Relaxed point defects in TlSmW2O8 (C2/m)

Each is one defect in a periodic cell, named by the atoms that it adds and removes. Nearby atoms may have rearranged, and its site needn't be the most stable one. Unless it was free, the lattice is the bulk crystal's, which may come from another functional.

One O vacancy (O63Sm8Tl8W16), relaxed in r2SCAN:
95
Lattice="0 -10.7809 0 1.3171 0 12.2991 -9.4357 16.1713 6.143" pbc="T T T"
O -1.092 -8.259 2.125
O -1.093 -2.567 2.125
Tl -3.907 -0.02 2.875
W -2.197 -3.614 3.032
W -2.195 3.57 3.031
Tl -0.45 -0.023 3.201
O -3.312 -2.593 3.966
O -3.312 2.551 3.966
O -3.018 5.369 3.955
O -0.971 -6.763 4.431
O -0.972 -4.061 4.431
O -6.021 1.345 4.459
O -6.021 9.392 4.459
O -3.151 -0.022 5.528
O -8.192 5.368 5.533
W -2.09 -5.412 5.708
W -7.128 10.759 5.717
O -0.737 -1.414 5.791
O -0.738 1.37 5.791
O -5.776 3.979 5.796
O -5.777 6.757 5.796
Sm -4.369 -2.126 6.117
Sm -4.369 2.082 6.116
O -2.94 -4.022 6.414
O -2.939 3.978 6.414
O -7.969 9.365 6.433
O -7.968 12.152 6.434
W -1.592 -0.022 6.499
W -6.631 5.368 6.505
O -0.527 -5.412 6.675
O -5.561 -0.022 6.681
O -2.709 -1.39 7.75
O -2.709 1.345 7.75
O -7.755 4 7.753
O -7.755 6.736 7.753
O -0.658 -0.022 8.242
O -5.701 5.368 8.245
O -0.428 -7.964 8.263
O -0.428 -2.861 8.263
O -5.463 2.539 8.266
O -5.463 8.198 8.266
Tl -8.534 10.759 8.947
Tl -3.23 5.368 9.037
W -1.517 -1.806 9.185
W -1.517 1.761 9.186
W -6.562 3.582 9.188
W -6.562 7.155 9.188
Tl -4.896 -0.022 9.34
Tl 0.203 -5.413 9.382
O -2.605 -2.862 10.108
O -2.375 -0.022 10.13
O -2.605 2.817 10.108
O -7.422 5.368 10.125
O -7.651 8.218 10.098
O -7.65 13.299 10.098
O -0.32 -1.397 10.621
O -0.32 1.352 10.62
O -5.372 4.001 10.625
O -5.372 6.735 10.625
O -2.521 5.368 11.722
O -7.541 10.758 11.663
W -1.439 -0.023 11.871
O -5.125 1.368 11.94
W -6.494 5.368 11.874
O -5.125 9.368 11.94
O -0.015 -6.797 12.065
O -0.014 -4.031 12.067
Sm -3.709 3.273 12.254
Sm -3.708 7.463 12.254
Sm -8.75 8.657 12.251
Sm -8.75 12.86 12.25
O -2.293 -1.413 12.579
O -2.293 1.368 12.578
O -7.354 3.978 12.574
O -7.354 6.758 12.574
W -5.985 10.758 12.639
W -0.931 -5.414 12.702
O 0.127 -0.022 12.835
O -4.943 5.368 12.852
O -2.046 -4.054 13.908
O -2.047 4.009 13.907
O -7.103 9.392 13.896
O -7.104 12.126 13.896
O -5.053 -0.022 14.389
O -4.816 2.816 14.408
O -4.816 7.921 14.408
Tl -7.634 5.368 15.178
W -5.904 1.76 15.329
W -5.904 8.977 15.329
Tl -4.2 5.367 15.506
O -6.993 7.927 16.257
O -6.763 10.759 16.281
O -6.993 13.59 16.257
Sm -8.084 7.468 18.416
Sm -8.085 14.048 18.416
